Relaxed structures from a DFT study of atomic Cl adsorbed on Si-terminated C54-TiSi2(111) precovered with 4.4 CH3CH(CH3)O per nm²

They can include metastable forms and reference structures, such as a clean host or a free molecule. Learned potentials proposed many of the starting structures, and made any amorphous part.

A slab (C18ClH42O6Si48Ti24), relaxed in rev-vdW-DF2 with the first 30 atoms held:
139
Lattice="11.8869 0 0 -3.2621 11.4608 0 0 0 25" pbc="T T F"
Si 0.07 2.651 6
Si 6.014 2.651 6
Si 2.945 6.471 6
Si 8.889 6.471 6
Si -0.123 10.292 6
Si 5.82 10.292 6
Si 3.042 1.896 6.934
Si 8.986 1.896 6.934
Si -0.026 5.716 6.934
Si 5.917 5.716 6.934
Si 2.849 9.536 6.934
Si 8.792 9.536 6.934
Ti 5.072 0.384 7.256
Ti 11.016 0.384 7.256
Ti 2.004 4.204 7.256
Ti 7.947 4.204 7.256
Ti -1.065 8.024 7.256
Ti 4.879 8.024 7.256
Ti -0.968 3.448 8.19
Ti 4.975 3.448 8.19
Ti 1.907 7.269 8.19
Ti 7.85 7.269 8.19
Ti -1.162 11.089 8.19
Ti 4.782 11.089 8.19
Si 1.062 1.936 8.512
Si 7.005 1.936 8.512
Si 3.937 5.757 8.512
Si 9.88 5.757 8.512
Si 0.868 9.577 8.512
Si 6.812 9.577 8.512
Si 3.98 1.182 9.448
Si 9.937 1.2 9.448
Si -2.117 8.85 9.446
Si 3.826 8.854 9.443
Si 0.915 5.019 9.452
Si 6.858 5.025 9.455
Si 2.936 3.44 9.707
Si 8.866 3.456 9.726
Si -0.139 7.271 9.693
Si 5.794 7.279 9.709
Si 2.714 11.087 9.733
Si 8.676 11.081 9.744
Si -0.064 2.709 10.536
Si 2.809 6.518 10.546
Si 8.765 6.46 10.533
Si 5.882 2.728 10.56
Si 5.755 10.345 10.704
Si -0.216 10.353 10.711
Ti 1.806 8.792 11.032
Ti 1.958 1.213 11.116
Ti 7.901 1.196 11.062
Ti -1.063 4.991 11.142
Ti 4.833 5.01 11.093
Ti 7.77 8.766 11.076
Ti 1.922 4.226 11.864
Ti 4.775 8.043 11.895
Ti -1.127 8.056 11.864
Ti 4.93 0.315 11.999
Ti 10.901 0.356 11.974
Ti 7.842 4.215 11.963
Si 3.946 2.725 12.202
Si 9.908 2.705 12.177
Si 0.898 6.533 12.227
Si 6.731 6.514 12.213
Si -2.175 10.345 12.206
Si 3.759 10.326 12.162
Si 6.311 2.28 12.88
Si 9.072 6.478 12.88
Si 0.335 2.486 13.016
Si 3.211 6.328 13.034
Si 0.092 9.348 13.585
Si 5.996 9.443 13.605
O 6.736 11 13.749
O 0.818 10.891 13.788
O 7.066 3.444 13.915
H 10.426 1.327 14.607
H 5.92 5.027 14.604
H 4.439 1.192 14.703
O 0.564 2.519 14.684
H 8.011 0.927 14.896
C 10.091 0.357 14.996
H 10.255 3.99 14.995
C 6.498 4.197 15.046
H -0.391 6.849 15.036
C 4.164 0.194 15.065
H 2.066 0.731 15.108
H 0.802 4.549 15.06
Cl 3.254 5.52 15.09
O 0.248 8.825 15.151
O 6.178 9.038 15.199
H 4.69 3.025 15.317
H 8.326 5.345 15.274
H -3.093 11.006 15.339
H 2.933 10.985 15.324
H 5.536 7.075 15.417
H 9.492 8.334 15.358
H 3.522 8.549 15.492
C 8.734 0.551 15.635
C 0.424 3.648 15.576
C 2.828 0.29 15.764
C -0.359 7.675 15.774
C 5.589 3.314 15.876
C -1.042 3.848 15.913
C 7.649 4.72 15.875
C 2.02 11.104 15.924
C 7.904 11.282 15.921
C 5.567 8.011 16.003
H -0.77 10.776 16.136
H 5.094 11.086 16.082
H 6.133 2.417 16.21
C -1.778 8.012 16.211
H 8.219 3.883 16.3
H 8.824 1.306 16.433
C 4.154 8.419 16.382
H 1.748 10.134 16.353
H 10.448 2.975 16.456
H 2.324 3.248 16.534
H -1.178 4.736 16.549
H 7.562 10.41 16.487
H 11.464 0.62 16.617
H 2.942 0.963 16.628
H 1.52 6.989 16.61
H 5.494 0.348 16.743
H 7.256 5.329 16.7
H 9.639 7.121 16.657
C 1.27 3.387 16.81
H 5.253 3.871 16.764
C 0.52 7.286 16.952
H 3.696 7.644 17.011
H 7.473 7.613 16.97
H -1.772 8.812 16.968
H 4.173 9.36 16.953
C 6.433 7.832 17.241
H 0.915 2.486 17.335
H 1.208 4.242 17.499
H 0.074 6.443 17.501
H 0.613 8.135 17.648
H 6.419 8.75 17.85
H 6.043 7.01 17.86

A slab (C18ClH42O6Si48Ti24), relaxed in rev-vdW-DF2 with the first 30 atoms held:
139
Lattice="11.8869 0 0 -3.2621 11.4608 0 0 0 25" pbc="T T F"
Si 0.07 2.651 6
Si 6.014 2.651 6
Si 2.945 6.471 6
Si 8.889 6.471 6
Si -0.123 10.292 6
Si 5.82 10.292 6
Si 3.042 1.896 6.934
Si 8.986 1.896 6.934
Si -0.026 5.716 6.934
Si 5.917 5.716 6.934
Si 2.849 9.536 6.934
Si 8.792 9.536 6.934
Ti 5.072 0.384 7.256
Ti 11.016 0.384 7.256
Ti 2.004 4.204 7.256
Ti 7.947 4.204 7.256
Ti -1.065 8.024 7.256
Ti 4.879 8.024 7.256
Ti -0.968 3.448 8.19
Ti 4.975 3.448 8.19
Ti 1.907 7.269 8.19
Ti 7.85 7.269 8.19
Ti -1.162 11.089 8.19
Ti 4.782 11.089 8.19
Si 1.062 1.936 8.512
Si 7.005 1.936 8.512
Si 3.937 5.757 8.512
Si 9.88 5.757 8.512
Si 0.868 9.577 8.512
Si 6.812 9.577 8.512
Si 6.857 5.018 9.45
Si 3.792 8.842 9.442
Si -2.171 8.853 9.436
Si 4.035 1.214 9.451
Si 9.965 1.216 9.455
Si 0.912 5.023 9.463
Si 2.922 3.436 9.741
Si 8.858 3.437 9.746
Si -0.179 7.286 9.699
Si 5.81 7.276 9.711
Si 2.737 11.091 9.707
Si 8.674 11.099 9.717
Si 2.841 6.525 10.52
Si -0.24 10.291 10.511
Si 5.708 10.307 10.538
Si 8.749 6.512 10.568
Si -0.003 2.718 10.692
Si 5.945 2.731 10.681
Ti 2.021 1.13 11.059
Ti 7.959 1.147 11.085
Ti -1.127 5.024 11.083
Ti 4.821 5.031 11.104
Ti 1.822 8.803 11.094
Ti 7.752 8.795 11.128
Ti 5.021 0.441 11.882
Ti 10.92 0.431 11.893
Ti 4.74 8.03 11.873
Ti 1.892 4.165 11.988
Ti 7.825 4.202 11.992
Ti -1.171 8.022 11.951
Si 3.986 2.704 12.184
Si 9.919 2.723 12.199
Si 0.856 6.49 12.159
Si 6.765 6.536 12.195
Si -2.305 10.327 12.21
Si 3.657 10.315 12.209
Si -0.007 10.372 12.844
Si 5.992 10.227 12.897
Si 3.155 6.316 13.043
Si 9.004 6.454 13.136
Si 0.554 1.737 13.449
Si 6.504 1.808 13.448
O 1.063 3.361 13.759
O 6.94 3.454 13.763
Cl 0.045 7.561 14.194
H 4.507 4.18 14.717
H 10.586 4.443 14.668
H 6.729 5.25 14.714
O 3.057 6.309 14.725
H 1.029 5.135 14.767
O 8.947 6.444 14.816
H 3.213 10.66 14.846
O 1.014 1.123 14.923
H 5.289 7.701 14.901
H 8.807 10.674 14.899
O 6.913 1.229 14.954
C 0.804 4.096 15.035
C 6.647 4.197 15.025
H 2.878 8.36 14.996
H -2.137 8.314 15.241
C -0.652 3.963 15.412
H 7.298 8.515 15.352
H 4.398 0.478 15.467
H 10.941 2.91 15.525
C 5.239 3.907 15.488
C 6.516 0.011 15.602
C 3.244 7.474 15.554
C -2.741 11.436 15.632
H 2.771 3.542 15.746
H 8.703 4.024 15.664
H 5.114 2.852 15.762
C 9.179 7.519 15.751
C 4.722 7.618 15.842
H -0.796 10.492 15.796
H 10.409 0.788 15.862
C 1.755 3.662 16.136
C 7.698 3.902 16.078
C 5.136 0.167 16.222
C 7.841 8.072 16.2
H 5.277 10.926 16.156
H -0.819 4.458 16.379
H 5.021 4.515 16.379
H 5.082 6.728 16.379
C 11.222 0.395 16.491
H 7.585 2.889 16.48
H 4.939 8.504 16.453
C -1.589 10.88 16.452
H 1.442 2.723 16.604
H -0.927 6.614 16.597
H 1.365 7.153 16.595
H 7.231 7.266 16.631
H 1.541 10.667 16.645
C 4.317 11.152 16.64
C 2.426 7.314 16.826
H 1.777 4.455 16.897
H 7.583 4.633 16.894
C -1.901 6.992 16.929
H 5.153 0.914 17.032
H 7.978 8.844 16.97
H 2.101 0.213 17.085
H -1.93 10.064 17.103
H 7.567 10.997 17.055
H 11.522 1.173 17.21
H 4.014 10.29 17.25
H 7.72 0.553 17.311
H 9.44 6.181 17.434
H 2.797 6.462 17.416
H 2.51 8.221 17.445
H -1.727 7.796 17.66

A slab (C18ClH42O6Si48Ti24), relaxed in rev-vdW-DF2 with the first 30 atoms held:
139
Lattice="11.8869 0 0 -3.2621 11.4608 0 0 0 25" pbc="T T F"
Si 0.07 2.651 6
Si 6.014 2.651 6
Si 2.945 6.471 6
Si 8.889 6.471 6
Si -0.123 10.292 6
Si 5.82 10.292 6
Si 3.042 1.896 6.934
Si 8.986 1.896 6.934
Si -0.026 5.716 6.934
Si 5.917 5.716 6.934
Si 2.849 9.536 6.934
Si 8.792 9.536 6.934
Ti 5.072 0.384 7.256
Ti 11.016 0.384 7.256
Ti 2.004 4.204 7.256
Ti 7.947 4.204 7.256
Ti -1.065 8.024 7.256
Ti 4.879 8.024 7.256
Ti -0.968 3.448 8.19
Ti 4.975 3.448 8.19
Ti 1.907 7.269 8.19
Ti 7.85 7.269 8.19
Ti -1.162 11.089 8.19
Ti 4.782 11.089 8.19
Si 1.062 1.936 8.512
Si 7.005 1.936 8.512
Si 3.937 5.757 8.512
Si 9.88 5.757 8.512
Si 0.868 9.577 8.512
Si 6.812 9.577 8.512
Si 6.856 5.018 9.45
Si 3.792 8.842 9.442
Si -2.171 8.854 9.436
Si 4.035 1.214 9.451
Si 9.965 1.216 9.456
Si 0.912 5.023 9.463
Si 2.921 3.437 9.741
Si 8.857 3.437 9.746
Si -0.18 7.286 9.698
Si 5.81 7.276 9.711
Si 2.736 11.091 9.707
Si 8.674 11.099 9.717
Si 2.842 6.525 10.52
Si -0.24 10.291 10.511
Si 5.708 10.306 10.539
Si 8.748 6.512 10.567
Si -0.004 2.718 10.691
Si 5.944 2.731 10.681
Ti 2.021 1.131 11.06
Ti 7.958 1.147 11.085
Ti -1.127 5.023 11.082
Ti 4.821 5.031 11.105
Ti 1.822 8.803 11.094
Ti 7.753 8.795 11.128
Ti 5.022 0.441 11.882
Ti 10.92 0.431 11.894
Ti 4.738 8.029 11.873
Ti 1.89 4.164 11.99
Ti 7.823 4.201 11.992
Ti -1.172 8.022 11.951
Si 3.985 2.704 12.183
Si 9.918 2.723 12.196
Si 0.855 6.49 12.154
Si 6.764 6.536 12.195
Si -2.305 10.328 12.21
Si 3.657 10.315 12.21
Si -0.007 10.373 12.844
Si 5.992 10.226 12.897
Si 3.149 6.319 13.045
Si 9.002 6.454 13.135
Si 0.56 1.737 13.448
Si 6.507 1.808 13.447
O 1.059 3.364 13.762
O 6.938 3.457 13.763
Cl 0.035 7.572 14.196
H 10.557 4.404 14.647
H 4.494 4.171 14.696
H 6.712 5.253 14.71
O 3.045 6.31 14.727
H 0.986 5.143 14.762
O 8.941 6.441 14.815
O 1.026 1.12 14.921
H 5.273 7.707 14.908
H 3.227 10.661 14.853
H 8.819 10.671 14.896
O 6.92 1.232 14.953
C 0.778 4.101 15.032
C 6.632 4.2 15.022
H 2.86 8.36 15
H -2.146 8.311 15.245
H 7.289 8.51 15.347
C -0.678 3.945 15.402
H 4.408 0.475 15.469
H 10.932 2.89 15.526
C 5.221 3.905 15.474
C 6.527 0.015 15.606
C 3.228 7.475 15.558
C -2.726 11.431 15.629
H 8.683 4.042 15.682
H 5.098 2.85 15.75
H 2.757 3.638 15.771
C 9.169 7.515 15.752
C 4.705 7.623 15.848
H -0.78 10.488 15.785
H 10.423 0.779 15.87
C 1.729 3.687 16.141
C 7.674 3.912 16.084
C 5.146 0.169 16.225
C 7.829 8.067 16.196
H 5.289 10.935 16.162
H -0.861 4.451 16.36
H 4.994 4.515 16.361
H 5.066 6.734 16.386
C -1.571 10.873 16.444
C 11.241 0.388 16.494
H 7.564 2.897 16.485
H 4.918 8.51 16.459
H 1.458 2.719 16.574
H -0.94 6.609 16.601
H 1.348 7.151 16.596
H 7.218 7.261 16.626
C 4.33 11.164 16.644
H 1.554 10.669 16.651
C 2.409 7.31 16.828
H 1.689 4.458 16.925
H 7.544 4.64 16.901
C -1.914 6.987 16.931
H 5.161 0.919 17.033
H 7.963 8.84 16.967
H 2.119 0.203 17.079
H -1.911 10.054 17.092
H 7.591 10.991 17.062
H 11.543 1.168 17.211
H 7.732 0.57 17.309
H 4.028 10.305 17.261
H 9.425 6.176 17.435
H 2.779 6.456 17.416
H 2.493 8.216 17.451
H -1.741 7.791 17.663

A slab (C18H42O6Si48Ti24), relaxed in rev-vdW-DF2 with the first 30 atoms held:
138
Lattice="11.8869 0 0 -3.2621 11.4608 0 0 0 25" pbc="T T F"
Si 0.07 2.651 6
Si 6.014 2.651 6
Si 2.945 6.471 6
Si 8.889 6.471 6
Si -0.123 10.292 6
Si 5.82 10.292 6
Si 3.042 1.896 6.934
Si 8.986 1.896 6.934
Si -0.026 5.716 6.934
Si 5.917 5.716 6.934
Si 2.849 9.536 6.934
Si 8.792 9.536 6.934
Ti 5.072 0.384 7.256
Ti 11.016 0.384 7.256
Ti 2.004 4.204 7.256
Ti 7.947 4.204 7.256
Ti -1.065 8.024 7.256
Ti 4.879 8.024 7.256
Ti -0.968 3.448 8.19
Ti 4.975 3.448 8.19
Ti 1.907 7.269 8.19
Ti 7.85 7.269 8.19
Ti -1.162 11.089 8.19
Ti 4.782 11.089 8.19
Si 1.062 1.936 8.512
Si 7.005 1.936 8.512
Si 3.937 5.757 8.512
Si 9.88 5.757 8.512
Si 0.868 9.577 8.512
Si 6.812 9.577 8.512
Si 3.98 1.181 9.445
Si 9.934 1.2 9.448
Si 6.862 5.023 9.45
Si -2.119 8.851 9.447
Si 3.829 8.857 9.449
Si 0.914 5.016 9.452
Si 2.929 3.438 9.7
Si 8.867 3.455 9.725
Si -0.143 7.272 9.702
Si 5.796 7.276 9.705
Si 2.716 11.084 9.732
Si 8.676 11.083 9.741
Si -0.072 2.703 10.538
Si 5.879 2.722 10.547
Si 2.813 6.499 10.528
Si 8.765 6.469 10.539
Si -0.213 10.353 10.703
Si 5.756 10.358 10.694
Ti 1.955 1.213 11.101
Ti 7.898 1.203 11.066
Ti -1.08 4.983 11.122
Ti 4.842 4.999 11.073
Ti 1.813 8.787 11.073
Ti 7.763 8.775 11.084
Ti 1.911 4.233 11.857
Ti -1.15 8.068 11.872
Ti 4.804 8.072 11.888
Ti 4.934 0.325 11.986
Ti 10.911 0.371 11.969
Ti 7.846 4.213 11.953
Si 3.926 2.73 12.199
Si 9.913 2.712 12.194
Si 0.788 6.509 12.207
Si 6.73 6.508 12.189
Si 3.769 10.341 12.175
Si -2.171 10.36 12.212
Si 6.288 2.303 12.865
Si 3.136 6.413 12.885
Si 9.066 6.471 12.895
Si 0.364 2.473 13.009
Si 0.131 9.402 13.54
Si 6.043 9.499 13.557
O 0.821 10.959 13.784
O 6.742 11.061 13.761
O 7.035 3.451 13.919
H 6.122 5.194 14.526
H 4.516 1.226 14.731
H 10.433 1.367 14.657
O 0.621 2.522 14.68
H 0.907 4.574 14.902
H -0.365 6.901 14.935
C 10.122 0.382 15.025
H 8.037 0.944 15.016
H 10.371 4.043 15.049
C 6.499 4.273 15.007
C 4.24 0.219 15.073
H 4.511 3.396 15.051
O 0.325 8.856 15.1
H 2.158 0.797 15.227
H 5.766 7.03 15.207
O 6.182 9.055 15.153
H 2.987 10.906 15.207
H 3.593 8.278 15.295
H -3.034 11.067 15.281
H 8.436 5.153 15.398
C 0.567 3.704 15.503
H -2.295 8.397 15.47
C 8.783 0.536 15.714
C 5.355 3.59 15.731
C -0.254 7.689 15.707
C 2.936 0.312 15.832
C -0.873 3.928 15.934
C 7.66 4.583 15.929
C 5.665 7.919 15.858
C 2.129 11.092 15.867
C 7.97 11.286 15.897
H 5.159 11.049 16.129
H 5.685 2.645 16.19
C 4.198 8.118 16.2
H -0.668 10.787 16.169
H 2.538 3.343 16.323
H 8.101 3.647 16.302
H 1.65 6.873 16.337
C -1.63 8.027 16.265
H 1.841 10.15 16.346
H 7.661 10.375 16.421
H 8.899 1.254 16.543
H 10.655 3.068 16.521
H 4.995 4.253 16.533
H 5.705 0.348 16.643
H 11.526 0.592 16.631
H -0.973 4.831 16.554
H 3.101 0.938 16.724
C 1.513 3.508 16.677
H 9.801 7.125 16.703
H 3.815 7.224 16.716
H 7.318 5.175 16.788
C 0.712 7.224 16.785
H 7.566 7.607 16.865
H 4.072 8.983 16.871
C 6.508 7.755 17.115
H -1.555 8.793 17.054
H 1.204 2.634 17.273
H 1.507 4.394 17.329
H 0.275 6.406 17.374
H 0.938 8.055 17.472
H 6.157 6.895 17.706
H 6.419 8.656 17.742
